Relaxed structures from a DFT study of these cases:
- an O vacancy with added 2 H near the interface of orthorhombic Hf0.5Zr0.5O2(100) on amorphous SiO2
- an O vacancy near the interface of orthorhombic Hf0.5Zr0.5O2(100) on amorphous SiO2

They can include metastable forms and reference structures, such as a clean host or a free molecule. Learned potentials proposed many of the starting structures, and made any amorphous part.

A periodic cell (H2Hf25O173Si37Zr25), relaxed in r2SCAN:
262
Lattice="11.3069 0 0 0.0483 11.343 0 0 0 25.8547" pbc="T T T"
O 9.678 7.991 0.01
O 11.174 10.268 0.035
O 2.87 6.004 0.148
O 6.715 1.073 0.153
O 4.947 7.646 0.226
O 9.293 1.878 0.271
O 0.339 6.781 0.309
O 7.261 8.841 0.255
O 4.869 4.116 0.391
O 2.431 10.912 0.37
Zr 9.103 4.121 0.938
Hf 1.089 4.971 0.931
Zr 2.409 1.838 0.953
Hf 3.554 9.297 1.045
Zr 11.288 8.605 1.193
Zr 4.638 5.837 1.291
Zr 6.823 10.698 1.265
Hf 10.454 0.612 1.431
Hf 5.903 2.781 1.351
Hf 8.223 7.401 1.402
O 8.788 10.741 1.737
O 4.243 1.601 1.775
O 10.908 3.688 1.816
O 6.59 6.196 1.853
O 1.861 8.446 1.868
O 7.68 3.326 2.421
O 2.018 3.418 2.431
O 5.312 10.093 2.399
O 0.927 1.094 2.458
O 8.888 5.613 2.587
O 9.903 7.932 2.562
O 6.477 1.03 2.737
O 3.194 5.594 2.655
O 4.16 7.921 2.652
O 11.031 10.24 2.683
O 0.691 6.133 2.929
O 5.28 4.043 2.993
O 7.476 8.677 2.968
O 3.004 10.735 3.029
O 9.777 1.624 3.103
Zr 4.59 0.521 3.618
Zr 0.253 2.862 3.612
Zr 7.053 5.124 3.65
Zr 2.418 7.339 3.616
Zr 9.262 9.706 3.721
Hf 7.94 1.824 4.013
Hf 3.418 4.092 4.016
Hf 10.301 6.308 4.014
Hf 5.641 8.601 3.959
Hf 1.251 10.893 3.982
O 3.484 2 4.451
O 10.322 4.247 4.51
O 5.823 6.545 4.469
O 1.23 8.803 4.493
O 8.078 11.109 4.519
O 0.501 1.295 5.034
O 5.061 10.349 5.035
O 7.289 3.568 5.058
O 2.747 5.826 5.121
O 9.558 8.102 5.057
O 1.667 3.571 5.227
O 8.469 5.838 5.241
O 3.927 8.096 5.249
O 6.169 1.31 5.325
O 10.703 10.395 5.267
O 4.679 4.265 5.703
O 0.179 6.534 5.715
O 6.949 8.821 5.688
O 2.472 11.095 5.715
O 9.16 2.027 5.752
Zr 2.301 1.821 6.287
Zr 9.108 4.091 6.306
Zr 4.573 6.361 6.284
Zr 0.054 8.642 6.269
Zr 6.85 10.909 6.286
Hf 10.363 0.649 6.612
Hf 8.106 7.433 6.605
Hf 3.652 9.694 6.607
Hf 5.858 2.903 6.659
Hf 1.358 5.15 6.662
O 6.43 6.234 7.122
O 1.92 8.589 7.128
O 4.135 1.755 7.186
O 10.946 3.981 7.165
O 8.674 10.852 7.162
O 0.827 1.141 7.609
O 9.87 7.968 7.644
O 7.632 3.444 7.722
O 3.132 5.683 7.691
O 5.398 10.262 7.681
O 4.306 7.983 7.833
O 11.023 10.226 7.821
O 1.993 3.407 7.932
O 8.777 5.709 7.898
O 6.527 1.18 7.966
O 0.724 6.289 8.341
O 9.768 1.76 8.415
O 5.244 3.988 8.396
O 7.493 8.596 8.357
O 3.057 10.825 8.374
Zr 6.959 5.227 8.936
Zr 2.481 7.468 8.855
Zr 9.2 9.744 8.881
Zr 4.747 0.665 8.955
Zr 0.188 2.92 8.966
Hf 1.204 10.851 9.131
Hf 10.207 6.462 9.234
Hf 7.94 1.934 9.339
Hf 5.672 8.755 9.295
Hf 3.43 4.054 9.369
O 5.785 6.683 9.735
O 1.143 8.785 9.668
O 10.334 4.41 9.83
O 3.515 1.955 9.983
O 8.197 11.254 9.953
O 0.602 1.244 10.126
O 2.747 5.854 10.244
O 9.601 8.181 10.242
O 5.106 10.503 10.318
O 7.352 3.711 10.408
O 3.797 8.286 10.383
O 10.662 10.424 10.358
O 8.376 6.013 10.509
O 6.189 1.505 10.628
O 1.63 3.551 10.63
O 4.711 4.266 10.985
O 9.23 2.216 11.093
O 0.085 6.626 11.07
O 6.915 8.911 11.093
O 2.147 10.857 11.065
Zr 4.462 6.506 11.362
Zr 11.323 8.708 11.406
Zr 2.163 1.588 11.495
Zr 9.096 4.294 11.501
Hf 10.024 0.456 11.696
Zr 6.755 11 11.688
Hf 1.346 5.356 11.965
Hf 5.959 3.085 12.104
Hf 7.991 7.488 12.087
H 1.887 8.355 12.074
Hf 3.405 9.694 12.228
O 6.174 6.148 12.448
O 0.263 1.521 12.649
O 10.946 4.099 12.57
H 4.341 8.036 12.59
O 8.486 11.149 12.605
O 3.25 5.754 12.768
O 3.44 0.726 12.915
O 9.722 8.24 12.879
O 10.985 10.294 12.928
O 8.81 5.743 13.049
O 6.056 1.241 13.103
O 5.233 10.31 13.147
O 7.694 3.606 13.225
O 1.943 3.281 13.25
Si 0.322 2.926 13.428
O 4.537 3.291 13.536
Si 4.806 0.446 13.789
O 1.237 6.117 13.755
O 7.061 7.913 13.844
Si 10.277 9.284 14.017
O 2.612 9.615 14.032
Si 6.008 6.7 14.052
Si 8.089 4.878 14.239
Si 3.196 3.486 14.389
Si 2.853 6.275 14.416
O 4.522 6.827 14.554
O 0.233 8.677 14.791
O 11.105 2.781 14.893
O 6.752 5.501 14.886
O 9.139 9.614 15.114
O 2.991 4.833 15.197
Si 1.801 8.851 15.217
O 4.74 0.619 15.408
O 2.851 2.292 15.442
O 9.128 4.815 15.474
O 2.413 7.418 15.519
O 0.301 0.352 15.939
Si 11.068 1.843 16.201
Si 4.073 1.781 16.367
O 9.521 7.344 16.427
O 5.048 3.084 16.528
O 9.508 1.679 16.574
Si 9.177 8.931 16.604
O 1.728 9.66 16.639
Si 9.529 5.758 16.753
Si 0.478 10.557 17.111
O 0.563 2.668 17.334
O 10.925 5.138 17.288
O 7.482 3.065 17.355
O 7.753 9.119 17.396
O 10.401 9.71 17.354
Si 6.004 3.546 17.751
O 3.625 1.366 17.876
Si 8.718 2.197 17.878
O 8.557 5.532 18.002
Si 11.139 3.817 18.212
O 6.03 5.118 18.164
O 0.702 0.052 18.476
O 8.173 0.914 18.68
O 9.751 3.12 18.734
Si 7.06 8.883 18.87
O 5.536 2.689 19.041
Si 7.308 5.777 18.96
O 5.452 9.03 19.177
Si 4.215 1.813 19.344
O 7.307 7.348 19.265
O 0.739 4.211 19.463
O 1.3 6.845 19.698
O 0.63 9.352 19.949
O 7.781 9.928 19.871
Si 8.461 0.016 19.986
Si 0.316 10.921 19.96
O 4.652 0.487 20.132
O 10.068 11.139 20.203
O 3.285 2.646 20.402
O 7.484 5.036 20.384
Si 1.201 5.397 20.423
O 3.104 8.682 20.448
Si 1.56 8.206 20.544
Si 4.709 8.765 20.616
O 2.673 5.104 20.988
O 1.028 0.392 21.114
O 5.11 4.318 21.2
O 7.951 0.839 21.254
Si 3.597 3.882 21.444
O 5.231 7.417 21.351
Si 4.683 0.134 21.717
Si 6.615 4.593 21.671
O 0.194 5.513 21.691
O 5.1 9.914 21.7
O 1.014 7.97 22.061
O 7.263 3.237 22.24
O 3.267 0.36 22.403
Si 7.232 1.642 22.416
O 5.726 1.069 22.527
Si 1.696 0.623 22.553
O 6.532 5.739 22.82
Si 0.443 6.647 22.826
Si 5.496 6.988 22.893
O 3.41 3.637 23.042
O 1.411 2.112 23.13
O 4.116 6.65 23.655
O 10.393 6.789 23.684
O 1.201 10.912 23.671
O 8.072 1.374 23.78
O 1.622 6.248 23.839
O 6.197 8.188 23.753
Si 2.513 2.829 24.125
Si 2.845 6.943 24.653
O 3.301 1.712 24.971
O 2.685 8.476 25.145
Si 5.885 8.668 25.247
Si 7.915 1.902 25.273
Si 10.186 6.449 25.27
Si 1.124 11.098 25.258
O 1.866 3.579 25.47
O 10.68 4.8 25.512
O 7.431 3.408 25.628
O 5.21 10.097 25.617
O 0.58 1.225 25.78
O 8.635 5.902 25.817

A periodic cell (H2Hf25O173Si37Zr25, charge +4), relaxed in r2SCAN:
262
Lattice="11.3069 0 0 0.0483 11.343 0 0 0 25.8547" pbc="T T T"
O 11.173 10.294 0.012
O 6.72 1.083 0.155
O 2.851 6.012 0.161
O 4.926 7.661 0.21
O 9.291 1.904 0.317
O 0.306 6.772 0.321
O 7.243 8.838 0.26
O 4.842 4.097 0.428
O 2.432 10.918 0.355
Zr 2.434 1.841 0.911
Zr 9.105 4.13 0.924
Hf 1.07 4.957 0.864
Hf 3.535 9.28 0.987
Zr 11.284 8.62 1.146
Zr 6.82 10.702 1.238
Zr 4.635 5.849 1.253
Hf 10.472 0.614 1.407
Hf 5.919 2.777 1.356
Hf 8.226 7.407 1.387
O 8.791 10.732 1.746
O 4.255 1.589 1.782
O 10.913 3.714 1.828
O 6.58 6.198 1.863
O 1.847 8.459 1.885
O 7.695 3.34 2.441
O 2.041 3.429 2.443
O 5.343 10.112 2.425
O 0.934 1.106 2.454
O 9.916 7.941 2.548
O 8.894 5.623 2.594
O 6.504 1.04 2.746
O 3.258 5.612 2.687
O 4.164 7.954 2.656
O 11.049 10.239 2.678
O 5.301 3.999 3.049
O 0.719 6.142 2.963
O 7.488 8.654 3.002
O 9.796 1.622 3.118
O 3.016 10.749 3.056
Zr 4.606 0.523 3.59
Zr 0.273 2.867 3.577
Zr 7.05 5.126 3.626
Zr 2.416 7.341 3.576
Zr 9.261 9.715 3.679
Hf 5.641 8.608 3.947
Hf 7.961 1.834 3.992
Hf 3.432 4.086 3.998
Hf 10.311 6.318 3.982
Hf 1.26 10.899 3.957
O 3.496 1.991 4.489
O 10.34 4.256 4.532
O 5.816 6.544 4.501
O 1.264 8.809 4.535
O 8.09 11.116 4.547
O 0.522 1.296 5.038
O 7.309 3.573 5.082
O 2.757 5.83 5.14
O 9.58 8.107 5.06
O 5.066 10.358 5.065
O 8.46 5.851 5.234
O 6.169 1.327 5.344
O 1.679 3.571 5.253
O 3.943 8.104 5.302
O 10.701 10.399 5.265
O 6.96 8.832 5.718
O 9.174 2.035 5.778
O 4.684 4.269 5.758
O 0.172 6.535 5.752
O 2.465 11.085 5.755
Zr 0.082 8.646 6.231
Zr 2.324 1.808 6.255
Zr 9.127 4.103 6.258
Zr 4.575 6.354 6.253
Zr 6.851 10.912 6.251
Hf 10.391 0.649 6.559
Hf 5.884 2.904 6.64
Hf 1.374 5.152 6.629
Hf 8.139 7.441 6.551
Hf 3.66 9.694 6.616
O 4.147 1.789 7.248
O 10.958 4 7.206
O 6.428 6.274 7.159
O 1.912 8.603 7.218
O 8.678 10.874 7.199
O 0.825 1.157 7.612
O 7.629 3.478 7.748
O 3.145 5.677 7.724
O 9.876 7.993 7.667
O 5.423 10.258 7.73
O 11.05 10.222 7.824
O 8.814 5.712 7.863
O 4.266 8.018 7.95
O 6.542 1.182 7.983
O 2.011 3.411 7.974
O 9.782 1.78 8.443
O 0.76 6.309 8.381
O 7.511 8.572 8.397
O 3.083 10.867 8.395
O 5.265 4 8.511
Zr 9.212 9.781 8.828
Zr 4.743 0.673 8.934
Zr 0.179 2.91 8.924
Zr 6.95 5.287 8.886
Zr 2.481 7.44 8.877
Hf 1.223 10.875 9.095
Hf 10.213 6.473 9.162
Hf 7.952 1.96 9.287
Hf 3.433 4.059 9.313
Hf 5.715 8.737 9.292
O 5.671 6.667 9.776
O 1.28 8.816 9.83
O 10.462 4.473 9.93
O 8.293 11.297 10.019
O 0.639 1.24 10.125
O 3.577 1.996 10.056
O 2.76 5.81 10.3
O 9.636 8.204 10.284
O 10.695 10.438 10.337
O 7.314 3.739 10.423
O 8.436 6.015 10.406
O 5.054 10.491 10.4
O 6.252 1.468 10.621
O 1.631 3.53 10.646
O 3.797 8.242 10.725
O 6.994 9.001 11.013
O 9.187 2.269 11.122
O 0.155 6.706 11.11
O 2.252 10.902 11.061
O 4.621 4.282 11.265
Zr 11.296 8.794 11.4
Zr 2.173 1.57 11.507
Zr 9.07 4.329 11.499
Zr 4.481 6.446 11.527
Hf 9.991 0.492 11.648
Hf 1.199 5.199 11.731
Zr 6.841 11.004 11.692
Hf 8.175 7.558 11.864
Hf 6.072 3.033 11.976
Hf 3.652 9.825 12.046
O 6.421 6.312 12.204
O 0.253 1.492 12.63
O 10.885 4.034 12.555
O 8.503 11.22 12.668
H 4.11 4.029 12.805
O 2.803 5.892 12.862
O 9.818 8.223 12.866
O 10.959 10.327 12.919
O 3.48 0.788 12.964
O 8.839 5.806 13.021
O 6.06 1.355 13.134
O 7.536 3.772 13.216
O 5.283 10.382 13.194
O 4.645 7.577 13.325
O 1.837 3.281 13.36
Si 0.215 2.861 13.457
O 2.381 9.389 13.502
O 4.36 3.504 13.617
O 7.3 8.211 13.603
Si 6.151 7.125 13.676
Si 4.854 0.521 13.832
O 0.709 5.952 13.882
Si 10.258 9.31 14.013
Si 7.906 5.088 14.184
H 11.204 6.251 14.309
Si 2.269 6.147 14.413
Si 2.996 3.466 14.559
O 6.555 5.892 14.675
O 0.229 8.575 14.694
O 10.924 2.729 14.89
Si 1.798 8.898 14.943
O 2.512 7.466 15.239
O 9.191 9.643 15.153
O 2.755 4.88 15.269
O 4.78 0.698 15.435
O 2.807 2.248 15.55
O 8.834 4.928 15.478
O 0.245 0.345 15.915
Si 10.927 1.79 16.227
O 1.881 9.771 16.29
O 9.533 7.339 16.368
Si 4.1 1.805 16.456
O 4.955 3.198 16.536
O 9.387 1.588 16.624
Si 9.266 8.932 16.648
Si 9.418 5.772 16.765
Si 0.623 10.53 17.026
O 10.829 5.057 17.114
O 0.459 2.625 17.32
O 7.41 3.131 17.281
O 10.615 9.592 17.288
O 7.884 9.145 17.483
Si 5.965 3.652 17.756
O 3.684 1.343 17.93
Si 8.588 2.222 17.885
O 8.564 5.602 18.084
Si 11.044 3.815 18.167
O 6.034 5.225 18.151
O 1.04 11.23 18.412
O 7.953 1.025 18.742
O 9.651 3.153 18.693
O 5.51 2.795 19.035
Si 7.294 5.838 19.031
Si 7.126 8.936 18.954
O 5.506 9.078 19.196
Si 4.261 1.841 19.399
O 0.658 4.278 19.372
O 7.347 7.4 19.361
O 1.249 6.877 19.668
O 10.136 11.34 19.8
O 7.854 9.993 19.932
Si 0.37 10.932 19.877
Si 8.501 0.107 19.962
O 0.519 9.351 20.052
O 4.789 0.547 20.168
O 3.075 8.712 20.345
O 3.269 2.638 20.41
O 7.447 5.029 20.406
Si 1.153 5.421 20.377
Si 1.538 8.219 20.543
Si 4.679 8.773 20.591
O 2.629 5.099 20.914
O 1.02 0.403 21.074
O 5.075 4.331 21.202
O 8.17 0.868 21.324
O 5.171 7.412 21.33
Si 3.558 3.904 21.426
Si 4.729 0.134 21.74
Si 6.578 4.58 21.695
O 0.169 5.511 21.664
O 5.029 9.896 21.709
O 1.097 7.925 22.082
O 7.224 3.217 22.248
O 3.295 0.447 22.364
Si 7.313 1.625 22.431
Si 1.71 0.638 22.506
O 5.846 0.96 22.562
O 6.489 5.739 22.83
Si 0.441 6.623 22.813
Si 5.459 6.993 22.871
O 3.367 3.684 23.028
O 1.392 2.113 23.109
O 1.241 10.92 23.639
O 4.081 6.669 23.652
O 10.389 6.796 23.669
O 6.173 8.192 23.733
O 8.146 1.406 23.81
O 1.581 6.191 23.87
Si 2.492 2.837 24.088
Si 2.808 6.927 24.638
O 3.299 1.732 24.946
Si 10.166 6.456 25.244
O 2.627 8.459 25.155
Si 5.879 8.672 25.223
Si 1.132 11.113 25.22
Si 7.927 1.918 25.287
O 1.853 3.575 25.451
O 10.658 4.793 25.487
O 5.203 10.101 25.619
O 7.423 3.418 25.655
O 0.59 1.235 25.772
O 8.625 5.912 25.82
O 9.665 8.004 25.847

A periodic cell (H2Hf25O173Si37Zr25, charge +4), relaxed in r2SCAN:
262
Lattice="11.3069 0 0 0.0483 11.343 0 0 0 25.8547" pbc="T T T"
O 11.159 10.292 0.019
O 6.71 1.078 0.172
O 2.847 6.001 0.174
O 4.933 7.639 0.192
O 7.245 8.841 0.241
O 9.282 1.915 0.335
O 0.301 6.771 0.317
O 2.422 10.899 0.346
O 4.835 4.099 0.428
Zr 2.418 1.837 0.919
Zr 9.092 4.132 0.93
Hf 1.058 4.954 0.866
Hf 3.523 9.242 0.924
Zr 11.265 8.616 1.148
Zr 6.802 10.688 1.243
Zr 4.627 5.843 1.27
Hf 10.457 0.616 1.413
Hf 5.905 2.779 1.362
Hf 8.214 7.409 1.37
O 8.775 10.749 1.748
O 4.236 1.605 1.794
O 10.898 3.73 1.847
O 6.578 6.2 1.859
O 1.836 8.476 1.869
O 7.676 3.348 2.447
O 5.298 10.139 2.413
O 0.914 1.11 2.461
O 2.023 3.431 2.46
O 9.887 7.948 2.532
O 8.889 5.622 2.592
O 4.153 7.956 2.617
O 3.238 5.623 2.701
O 11.026 10.244 2.692
O 6.49 1.044 2.762
O 5.276 4.022 3.045
O 0.704 6.169 2.961
O 7.455 8.702 2.963
O 9.782 1.637 3.124
O 2.988 10.788 3.113
Zr 4.579 0.548 3.604
Zr 0.258 2.865 3.589
Zr 7.036 5.134 3.624
Zr 2.403 7.365 3.565
Zr 9.239 9.723 3.676
Hf 5.607 8.644 3.921
Hf 7.946 1.842 3.998
Hf 3.406 4.102 4.017
Hf 10.298 6.329 3.979
Hf 1.228 10.911 3.981
O 3.48 2.017 4.52
O 5.808 6.582 4.484
O 1.23 8.813 4.531
O 10.353 4.263 4.573
O 8.102 11.136 4.573
O 9.558 8.109 5.016
O 0.497 1.308 5.055
O 7.295 3.579 5.082
O 5.054 10.389 5.072
O 8.444 5.847 5.203
O 2.725 5.853 5.151
O 1.649 3.593 5.306
O 3.906 8.143 5.256
O 10.684 10.402 5.31
O 6.166 1.333 5.367
O 4.667 4.29 5.745
O 6.937 8.871 5.675
O 9.173 2.049 5.791
O 0.151 6.546 5.768
O 2.433 11.112 5.789
Zr 4.554 6.386 6.224
Zr 0.064 8.652 6.245
Zr 2.29 1.821 6.283
Zr 9.109 4.106 6.25
Zr 6.871 10.933 6.274
Hf 8.08 7.459 6.492
Hf 10.352 0.649 6.61
Hf 5.851 2.916 6.643
Hf 3.666 9.735 6.595
Hf 1.355 5.181 6.669
O 6.395 6.251 7.113
O 1.909 8.682 7.217
O 4.113 1.796 7.284
O 8.662 10.892 7.273
O 10.894 4.153 7.375
O 0.789 1.181 7.637
O 9.818 8.002 7.567
O 7.604 3.476 7.739
O 3.129 5.704 7.736
O 5.419 10.296 7.748
O 8.726 5.708 7.796
O 4.298 8.044 7.851
O 11.004 10.221 7.909
O 6.522 1.201 8.014
O 1.963 3.434 8.03
O 7.494 8.571 8.309
O 9.787 1.871 8.44
O 0.757 6.451 8.407
O 5.227 3.99 8.469
O 3.088 10.874 8.451
Zr 2.532 7.503 8.831
Zr 6.896 5.254 8.861
Zr 9.202 9.717 8.928
Zr 4.736 0.706 8.972
Zr 0.181 2.912 9.004
Hf 10.13 6.448 8.996
Hf 1.22 10.831 9.12
Hf 5.726 8.789 9.236
Hf 7.94 1.989 9.308
Hf 3.418 4.078 9.367
O 5.667 6.716 9.658
O 1.292 8.82 9.845
O 8.356 0.034 10.073
O 0.724 1.221 10.124
O 9.72 8.073 10.137
O 3.621 1.984 10.166
O 10.753 4.761 10.223
O 2.699 5.847 10.313
O 8.432 5.968 10.331
O 7.314 3.728 10.429
H 0.71 7.267 10.47
O 10.746 10.407 10.512
O 5.041 10.504 10.476
O 3.817 8.281 10.582
O 6.273 1.478 10.659
O 1.702 3.478 10.732
O 7.165 9.115 10.813
O 9.335 2.376 11.012
O 4.713 4.403 11.075
O 2.122 10.759 11.212
Zr 4.516 6.492 11.37
O 0.525 7.049 11.401
Zr 9.022 4.366 11.53
Zr 2.176 1.533 11.589
Hf 9.965 0.545 11.669
Hf 8.314 7.639 11.708
Zr 6.879 11.051 11.711
Hf 1.077 5.131 11.769
Zr 0.481 9.159 11.766
Hf 5.926 3.091 12.042
O 6.438 6.518 12.072
Hf 3.79 9.759 12.101
O 0.246 1.535 12.582
O 8.426 0.068 12.736
O 10.796 4.007 12.665
O 9.869 8.519 12.659
O 3.479 0.598 13.009
O 3.25 5.633 12.963
O 8.823 5.95 12.977
H 3.807 4.757 13.096
O 4.664 7.898 13.062
O 6.026 1.386 13.154
O 7.424 3.959 13.163
O 5.388 10.38 13.242
O 10.949 10.563 13.169
O 2.175 9.191 13.3
O 1.826 3.171 13.395
O 7.358 8.454 13.377
Si 0.192 2.838 13.518
O 4.338 3.424 13.515
Si 6.177 7.407 13.475
O 0.918 5.832 13.663
Si 4.889 0.496 13.878
Si 10.186 9.378 14.026
Si 7.824 5.285 14.125
Si 2.318 5.971 14.391
Si 3.069 3.335 14.527
O 6.511 6.202 14.539
O 0.132 8.49 14.597
Si 1.707 8.728 14.848
O 10.876 2.612 14.925
O 2.548 7.367 15.117
O 9.127 9.603 15.191
O 2.797 4.733 15.293
O 4.839 0.624 15.483
O 2.848 2.126 15.537
O 8.656 4.989 15.45
O 0.282 0.272 15.942
O 1.851 9.634 16.171
Si 10.928 1.694 16.269
O 9.508 7.303 16.398
Si 4.126 1.736 16.479
O 4.973 3.133 16.554
O 9.4 1.459 16.693
Si 9.382 5.728 16.729
Si 9.258 8.883 16.677
O 10.764 4.937 17.02
Si 0.659 10.422 17.001
O 0.459 2.549 17.348
O 7.426 3.051 17.297
O 10.637 9.515 17.279
O 7.893 9.127 17.527
Si 5.986 3.589 17.767
Si 8.592 2.142 17.923
O 3.7 1.284 17.954
Si 11.02 3.764 18.141
O 6.058 5.166 18.142
O 8.588 5.549 18.093
O 1.117 11.076 18.4
O 9.65 3.09 18.714
O 7.938 0.971 18.806
Si 7.311 5.785 19.027
Si 7.15 8.895 18.995
O 5.521 2.749 19.057
O 5.533 9.061 19.235
O 0.633 4.29 19.321
Si 4.275 1.792 19.417
O 7.347 7.347 19.367
O 1.261 6.857 19.67
O 10.176 11.317 19.758
Si 0.404 10.878 19.867
Si 8.541 0.049 19.995
O 7.907 9.927 19.984
O 0.501 9.305 20.124
O 4.798 0.5 20.195
O 3.082 8.691 20.345
O 3.276 2.588 20.424
O 7.453 4.976 20.405
Si 1.147 5.392 20.356
Si 1.554 8.183 20.564
Si 4.685 8.741 20.611
O 2.62 5.047 20.89
O 1.058 0.372 21.052
O 5.072 4.296 21.208
O 5.167 7.368 21.335
O 8.239 0.798 21.374
Si 3.555 3.867 21.424
Si 6.582 4.528 21.689
O 0.171 5.475 21.652
O 5.019 9.851 21.746
Si 4.739 0.092 21.766
O 1.151 7.862 22.107
O 7.228 3.159 22.231
O 3.309 0.424 22.396
Si 7.342 1.571 22.441
Si 1.718 0.614 22.5
O 5.879 0.898 22.576
O 6.499 5.688 22.827
Si 0.455 6.569 22.814
Si 5.467 6.94 22.87
O 3.359 3.665 23.03
O 1.392 2.089 23.104
O 1.226 10.907 23.637
O 4.088 6.611 23.652
O 10.4 6.769 23.661
O 6.183 8.144 23.724
O 8.156 1.388 23.836
O 1.581 6.116 23.881
Si 2.482 2.821 24.09
Si 2.81 6.876 24.625
O 3.288 1.723 24.959
O 2.63 8.419 25.115
Si 10.163 6.45 25.238
Si 5.885 8.652 25.203
Si 1.117 11.108 25.218
Si 7.918 1.913 25.303
O 1.84 3.563 25.456
O 10.65 4.786 25.494
O 5.198 10.078 25.594
O 7.409 3.414 25.662
O 0.579 1.229 25.776
O 8.618 5.91 25.813
O 9.66 7.999 25.829
